Relaxed crystal structures

Fe7SnN2 (I-42m), relaxed in r2SCAN:
{"group": "I-42m", "cell": {"a": 5.432, "c": 7.842}, "sites": [["Fe", "2a", 0, 0, 0], ["Fe", "4c", 0, 0.5, 0], ["Fe", "8i", 0.225, 0.225, 0.2249], ["Sn", "2b", 0, 0, 0.5], ["N", "4d", 0, 0.5, 0.25]]}

Ti3Fe4Zn (Im-3m), relaxed in r2SCAN:
{"group": "Im-3m", "cell": {"a": 5.986}, "sites": [["Zn", "2a", 0, 0, 0], ["Ti", "6b", 0, 0.5, 0.5], ["Fe", "8c", 0.25, 0.25, 0.25]]}

Fe3ZnAl2 (C2/m), relaxed in r2SCAN:
{"group": "C2/m", "cell": {"a": 8.424, "b": 3.747, "c": 5.22, "beta": 111.87}, "sites": [["Fe", "2a", 0, 0, 0], ["Fe", "4i", 0.3323, 0, 0.6709], ["Zn", "2c", 0, 0, 0.5], ["Al", "4i", 0.3371, 0, 0.1749]]}

FeTe (Amm2), relaxed in r2SCAN:
{"group": "Amm2", "cell": {"a": 5.753, "b": 4.026, "c": 7.454}, "sites": [["Fe", "4c", 0.2232, 0, 0], ["Te", "2a", 0, 0, 0.3155], ["Te", "2b", 0.5, 0, 0.6474]]}

Mn2Fe2N (P4/mmm), relaxed in PBE:
{"group": "P4/mmm", "cell": {"a": 3.774, "c": 3.781}, "sites": [["Mn", "1a", 0, 0, 0], ["Mn", "1c", 0.5, 0.5, 0], ["Fe", "2e", 0, 0.5, 0.5], ["N", "1d", 0.5, 0.5, 0.5]]}
